Relaxed structures from a DFT study of S substituting for Si at the (211) twin boundary in C11b WSi2

They can include metastable forms and reference structures, such as a clean host or a free molecule. Learned potentials proposed many of the starting structures, and made any amorphous part.

A slab (SSi107W54), relaxed in r2SCAN with the first 27 atoms held:
162
Lattice="9.3358 3.9674 0 -2.8725 7.9348 0 0 0 38.05" pbc="T T F"
Si 0.029 4.459 16.328
Si 7.211 4.459 16.328
Si 2.183 8.426 16.328
W 5.057 3.091 16.752
W 0.03 7.058 16.752
W 7.212 7.058 16.752
Si 2.868 1.698 17.099
Si 5.023 5.665 17.099
Si 7.177 9.633 17.099
W 0.805 2.892 18.322
Si 3.208 4.113 18.301
Si 0.98 5.388 18.327
Si 8.161 5.387 18.327
W 2.959 6.859 18.322
Si -1.819 8.081 18.301
Si 5.363 8.081 18.301
Si 3.134 9.355 18.327
W 5.113 10.826 18.322
Si 2.838 1.694 19.545
Si 4.993 5.662 19.545
Si 7.147 9.629 19.545
W 5.024 3.082 19.888
W -0.003 7.05 19.888
W 7.179 7.05 19.888
Si 0.002 4.45 20.311
Si 7.183 4.449 20.311
Si 2.156 8.417 20.311
S 1.337 6.082 6.399
Si 8.417 6.369 6.466
Si 3.373 10.276 6.492
W 6.453 4.822 7.051
W -0.673 4.87 7.077
W 1.425 8.732 7.08
Si 4.271 3.47 7.406
Si -0.8 7.499 7.409
Si 6.445 7.472 7.405
Si 2.184 2.019 7.822
Si 6.491 9.946 7.835
Si 4.366 5.982 7.856
W 2.165 4.654 8.327
W -0.019 0.69 8.365
W 4.328 8.592 8.36
Si 0.02 3.214 8.736
Si 7.208 3.202 8.724
Si 2.202 7.177 8.807
Si -0.013 5.779 9.296
Si 7.177 5.783 9.27
Si 2.161 9.745 9.255
W 5.031 4.357 9.78
W 0.014 8.328 9.774
W 7.191 8.339 9.787
Si 2.878 2.946 10.207
Si -2.151 6.937 10.193
Si 5.04 6.926 10.2
Si 0.73 1.542 10.645
Si 2.886 5.492 10.647
Si 5.038 9.474 10.645
W 0.741 4.108 11.151
W 7.913 4.109 11.152
W 2.89 8.071 11.153
Si 5.768 2.703 11.622
Si 0.742 6.673 11.625
Si 7.922 6.675 11.621
Si -1.425 5.255 12.091
Si 5.759 5.252 12.088
Si 0.735 9.218 12.092
W 3.609 3.845 12.566
W -1.416 7.819 12.564
W 5.76 7.817 12.567
Si 3.616 6.418 13.046
Si 5.768 10.388 13.045
Si 1.461 2.45 13.05
Si 1.448 4.994 13.471
Si 8.628 4.995 13.469
Si 3.604 8.963 13.477
W -0.7 3.583 13.98
W 6.483 3.582 13.98
W 1.457 7.549 13.98
Si 4.332 2.187 14.457
Si -0.695 6.154 14.458
Si 6.487 6.154 14.457
Si 4.301 4.722 14.889
Si -0.726 8.69 14.889
Si 6.455 8.691 14.889
W 2.157 3.325 15.371
W 4.312 7.292 15.371
W 6.468 11.261 15.37
Si 0.049 1.917 15.871
Si 2.204 5.883 15.872
Si 4.359 9.852 15.872
Si 0.023 1.909 20.77
Si 2.177 5.877 20.77
Si 4.331 9.844 20.77
W 2.13 3.317 21.281
W 4.284 7.284 21.281
W 6.439 11.251 21.281
Si 4.271 4.712 21.751
Si -0.756 8.68 21.751
Si 6.425 8.68 21.751
Si 4.302 2.175 22.184
Si -0.725 6.143 22.184
Si 6.457 6.143 22.184
W -0.732 3.571 22.658
W 6.449 3.571 22.658
W 1.422 7.538 22.658
Si 1.415 4.988 23.167
Si 8.597 4.989 23.167
Si 3.57 8.956 23.168
Si 1.431 2.443 23.589
Si 3.586 6.41 23.589
Si 5.74 10.378 23.589
W 3.58 3.841 24.088
W -1.447 7.808 24.088
W 5.735 7.808 24.088
Si -1.451 5.239 24.561
Si 5.73 5.239 24.561
Si 0.703 9.206 24.561
Si 5.731 2.699 25.028
Si 0.704 6.666 25.028
Si 7.886 6.666 25.028
W 0.701 4.099 25.479
W 7.883 4.099 25.479
W 2.856 8.067 25.479
Si 0.706 1.535 25.962
Si 2.86 5.503 25.962
Si 5.015 9.47 25.962
Si 2.862 2.952 26.434
Si -2.165 6.919 26.434
Si 5.017 6.919 26.434
W 5.015 4.355 26.901
W -0.012 8.322 26.901
W 7.17 8.322 26.901
Si -0.021 5.753 27.41
Si 7.161 5.753 27.41
Si 2.134 9.72 27.41
Si -0.021 3.21 27.859
Si 7.16 3.21 27.859
Si 2.133 7.178 27.859
W -0.02 0.646 28.268
W 2.135 4.614 28.268
W 4.289 8.581 28.268
Si 2.126 2.058 28.782
Si 4.28 6.025 28.782
Si 6.434 9.993 28.782
Si 4.305 3.452 29.322
Si -0.722 7.419 29.322
Si 6.459 7.42 29.322
W -0.747 4.878 29.694
W 6.434 4.878 29.694
W 1.407 8.845 29.694
Si -0.728 2.254 30.21
Si 1.426 6.222 30.21
Si 3.581 10.189 30.21
Si 1.368 3.743 30.64
Si 8.55 3.743 30.64
Si 3.523 7.71 30.64
W 1.395 1.1 30.996
W 3.55 5.068 30.996
W 5.704 9.035 30.996
Si 3.357 2.613 31.559
Si -1.67 6.581 31.559
Si 5.511 6.581 31.559

A slab (SSi107W54), relaxed in r2SCAN with the first 27 atoms held:
162
Lattice="9.3358 3.9674 0 -2.8725 7.9348 0 0 0 38.05" pbc="T T F"
Si 0.029 4.459 16.328
Si 7.211 4.459 16.328
Si 2.183 8.426 16.328
W 5.057 3.091 16.752
W 0.03 7.058 16.752
W 7.212 7.058 16.752
Si 2.868 1.698 17.099
Si 5.023 5.665 17.099
Si 7.177 9.633 17.099
W 0.805 2.892 18.322
Si 3.208 4.113 18.301
Si 0.98 5.388 18.327
Si 8.161 5.387 18.327
W 2.959 6.859 18.322
Si -1.819 8.081 18.301
Si 5.363 8.081 18.301
Si 3.134 9.355 18.327
W 5.113 10.826 18.322
Si 2.838 1.694 19.545
Si 4.993 5.662 19.545
Si 7.147 9.629 19.545
W 5.024 3.082 19.888
W -0.003 7.05 19.888
W 7.179 7.05 19.888
Si 0.002 4.45 20.311
Si 7.183 4.449 20.311
Si 2.156 8.417 20.311
Si 1.235 6.332 6.495
Si 8.417 6.332 6.495
Si 3.39 10.3 6.495
W -0.725 4.819 7.058
W 6.456 4.819 7.058
W 1.429 8.787 7.058
Si 4.274 3.494 7.414
Si -0.753 7.462 7.414
Si 6.428 7.462 7.414
Si 2.178 2.005 7.846
Si 4.332 5.973 7.846
Si 6.487 9.94 7.846
W 0.004 0.66 8.361
W 2.158 4.627 8.361
W 4.313 8.595 8.361
Si 0.028 3.202 8.73
Si 7.209 3.202 8.73
Si 2.182 7.17 8.73
Si 0.005 5.776 9.274
Si 7.186 5.776 9.274
Si 2.159 9.743 9.274
W 5.041 4.364 9.784
W 0.014 8.332 9.784
W 7.196 8.332 9.784
Si 2.884 2.96 10.198
Si -2.143 6.927 10.198
Si 5.039 6.927 10.198
Si 0.731 1.537 10.645
Si 2.886 5.504 10.645
Si 5.04 9.472 10.645
W 0.737 4.106 11.155
W 7.919 4.106 11.155
W 2.892 8.074 11.155
Si 5.769 2.704 11.622
Si 0.742 6.672 11.622
Si 7.923 6.672 11.622
Si -1.421 5.253 12.09
Si 5.761 5.253 12.09
Si 0.734 9.22 12.09
W 3.608 3.849 12.567
W -1.418 7.816 12.567
W 5.763 7.816 12.567
Si 1.462 2.45 13.047
Si 3.616 6.418 13.047
Si 5.771 10.385 13.047
Si 1.448 4.995 13.471
Si 8.629 4.995 13.471
Si 3.602 8.962 13.471
W -0.699 3.582 13.981
W 6.483 3.582 13.981
W 1.456 7.549 13.981
Si 4.332 2.186 14.458
Si -0.694 6.153 14.457
Si 6.487 6.153 14.458
Si 4.301 4.723 14.889
Si -0.726 8.69 14.889
Si 6.455 8.69 14.889
W 2.158 3.325 15.372
W 4.313 7.293 15.372
W 6.467 11.26 15.372
Si 0.05 1.916 15.87
Si 2.204 5.884 15.87
Si 4.358 9.851 15.87
Si 0.023 1.91 20.77
Si 2.177 5.876 20.77
Si 4.331 9.844 20.77
W 2.13 3.317 21.281
W 4.284 7.284 21.28
W 6.438 11.252 21.281
Si 4.271 4.712 21.751
Si -0.756 8.68 21.751
Si 6.425 8.68 21.75
Si 4.302 2.175 22.184
Si -0.725 6.143 22.184
Si 6.457 6.143 22.184
W -0.733 3.572 22.658
W 6.449 3.571 22.658
W 1.423 7.539 22.658
Si 1.415 4.988 23.167
Si 8.596 4.989 23.168
Si 3.57 8.956 23.166
Si 1.432 2.444 23.589
Si 3.586 6.409 23.587
Si 5.74 10.379 23.59
W 3.582 3.84 24.088
W -1.447 7.809 24.087
W 5.732 7.807 24.088
Si -1.453 5.24 24.561
Si 5.73 5.237 24.562
Si 0.702 9.207 24.563
Si 5.732 2.697 25.028
Si 0.703 6.665 25.026
Si 7.885 6.666 25.027
W 0.701 4.101 25.479
W 7.881 4.1 25.479
W 2.856 8.062 25.48
Si 0.706 1.535 25.962
Si 2.864 5.496 25.958
Si 5.015 9.471 25.961
Si 2.861 2.952 26.446
Si -2.167 6.922 26.437
Si 5.016 6.915 26.433
W 5.016 4.346 26.911
W -0.02 8.325 26.892
W 7.164 8.323 26.893
Si -0.025 5.758 27.401
Si 7.159 5.754 27.408
Si 2.141 9.713 27.394
Si -0.025 3.211 27.851
Si 7.159 3.208 27.866
Si 2.124 7.175 27.857
W -0.018 0.653 28.271
W 2.124 4.609 28.278
W 4.301 8.572 28.264
Si 2.151 2.052 28.808
Si 4.275 6.013 28.788
Si 6.423 9.998 28.783
Si 4.327 3.435 29.338
Si -0.734 7.426 29.333
Si 6.456 7.431 29.319
W 1.439 8.793 29.632
W -0.769 4.896 29.667
W 6.46 4.888 29.702
Si -0.743 2.263 30.2
Si 1.404 6.24 30.219
Si 3.574 10.184 30.217
Si 1.248 3.753 30.54
Si 8.578 3.747 30.642
Si 3.526 7.66 30.623
W 1.397 1.159 31.008
W 3.536 5.04 31.008
W 5.696 9.042 31.005
Si 5.528 6.547 31.53
Si -1.641 6.604 31.569
S 2.559 3.057 32.177

A slab (SSi107W54), relaxed in r2SCAN with the first 27 atoms held:
162
Lattice="9.3358 3.9674 0 -2.8725 7.9348 0 0 0 38.05" pbc="T T F"
Si 0.029 4.459 16.328
Si 7.211 4.459 16.328
Si 2.183 8.426 16.328
W 5.057 3.091 16.752
W 0.03 7.058 16.752
W 7.212 7.058 16.752
Si 2.868 1.698 17.099
Si 5.023 5.665 17.099
Si 7.177 9.633 17.099
W 0.805 2.892 18.322
Si 3.208 4.113 18.301
Si 0.98 5.388 18.327
Si 8.161 5.387 18.327
W 2.959 6.859 18.322
Si -1.819 8.081 18.301
Si 5.363 8.081 18.301
Si 3.134 9.355 18.327
W 5.113 10.826 18.322
Si 2.838 1.694 19.545
Si 4.993 5.662 19.545
Si 7.147 9.629 19.545
W 5.024 3.082 19.888
W -0.003 7.05 19.888
W 7.179 7.05 19.888
Si 0.002 4.45 20.311
Si 7.183 4.449 20.311
Si 2.156 8.417 20.311
S -0.13 6.986 5.904
Si 1.856 6.258 6.529
Si 3.402 10.234 6.539
Si -0.861 2.401 6.573
W 6.454 4.809 7.037
W 1.409 8.71 7.005
W -0.718 4.919 7.054
Si 4.295 3.445 7.442
Si 6.456 7.492 7.409
Si 2.137 1.905 7.828
Si 4.385 5.988 7.856
Si 6.475 9.988 7.878
W -0.067 0.689 8.403
W 2.194 4.606 8.353
W 4.328 8.585 8.376
Si 0.054 3.222 8.73
Si 7.192 3.192 8.741
Si 2.146 7.187 8.787
Si -0.016 5.785 9.275
Si 7.206 5.784 9.26
Si 2.158 9.731 9.252
W 5.043 4.358 9.775
W 0.035 8.34 9.803
W 7.186 8.332 9.791
Si 2.881 2.936 10.199
Si -2.121 6.944 10.151
Si 5.043 6.923 10.208
Si 0.734 1.543 10.648
Si 5.044 9.479 10.65
Si 2.885 5.498 10.651
W 0.738 4.117 11.153
W 7.914 4.106 11.169
W 2.898 8.068 11.156
Si 5.766 2.701 11.622
Si 0.743 6.669 11.629
Si 7.924 6.674 11.626
Si 5.762 5.249 12.088
Si -1.423 5.261 12.082
Si 0.729 9.214 12.071
W 3.609 3.844 12.57
W -1.424 7.817 12.566
W 5.763 7.816 12.571
Si 1.464 2.449 13.049
Si 3.617 6.416 13.045
Si 5.771 10.387 13.043
Si 1.449 4.995 13.471
Si 8.63 4.996 13.473
Si 3.601 8.962 13.474
W -0.697 3.583 13.984
W 6.483 3.58 13.984
W 1.458 7.548 13.985
Si 4.332 2.184 14.455
Si -0.695 6.154 14.455
Si 6.489 6.153 14.457
Si 4.301 4.721 14.888
Si -0.724 8.689 14.886
Si 6.457 8.691 14.889
W 2.158 3.325 15.373
W 4.313 7.293 15.372
W 6.468 11.261 15.373
Si 0.05 1.917 15.87
Si 2.204 5.883 15.869
Si 4.359 9.851 15.871
Si 0.023 1.909 20.77
Si 2.178 5.877 20.769
Si 4.332 9.844 20.77
W 2.13 3.317 21.281
W 4.284 7.284 21.281
W 6.439 11.251 21.281
Si 4.271 4.712 21.75
Si -0.756 8.68 21.75
Si 6.426 8.68 21.75
Si 4.302 2.175 22.184
Si -0.724 6.143 22.184
Si 6.457 6.143 22.184
W -0.732 3.571 22.658
W 6.449 3.571 22.658
W 1.422 7.539 22.658
Si 1.415 4.988 23.167
Si 8.597 4.989 23.167
Si 3.57 8.956 23.167
Si 1.431 2.443 23.589
Si 3.586 6.411 23.589
Si 5.74 10.378 23.589
W 3.58 3.841 24.088
W -1.446 7.808 24.088
W 5.735 7.808 24.088
Si -1.451 5.239 24.561
Si 5.73 5.239 24.561
Si 0.703 9.206 24.561
Si 5.731 2.699 25.028
Si 0.704 6.666 25.028
Si 7.886 6.666 25.028
W 0.701 4.099 25.479
W 7.883 4.099 25.479
W 2.856 8.067 25.479
Si 0.706 1.535 25.962
Si 2.86 5.503 25.962
Si 5.015 9.47 25.962
Si 2.862 2.952 26.434
Si -2.165 6.919 26.434
Si 5.017 6.919 26.434
W 5.015 4.355 26.9
W -0.012 8.322 26.9
W 7.17 8.322 26.9
Si -0.021 5.753 27.409
Si 7.161 5.753 27.409
Si 2.134 9.72 27.409
Si -0.021 3.21 27.858
Si 7.16 3.21 27.858
Si 2.133 7.178 27.858
W -0.02 0.646 28.268
W 2.135 4.614 28.268
W 4.289 8.581 28.268
Si 2.125 2.058 28.782
Si 4.28 6.025 28.782
Si 6.434 9.993 28.782
Si 4.304 3.452 29.321
Si -0.723 7.419 29.321
Si 6.459 7.42 29.321
W -0.747 4.878 29.693
W 6.434 4.878 29.693
W 1.407 8.845 29.693
Si -0.728 2.254 30.209
Si 1.426 6.222 30.209
Si 3.58 10.189 30.209
Si 1.368 3.743 30.64
Si 8.549 3.743 30.64
Si 3.522 7.71 30.64
W 1.395 1.1 30.996
W 3.55 5.068 30.996
W 5.704 9.035 30.996
Si 3.357 2.614 31.559
Si -1.67 6.581 31.559
Si 5.511 6.581 31.559
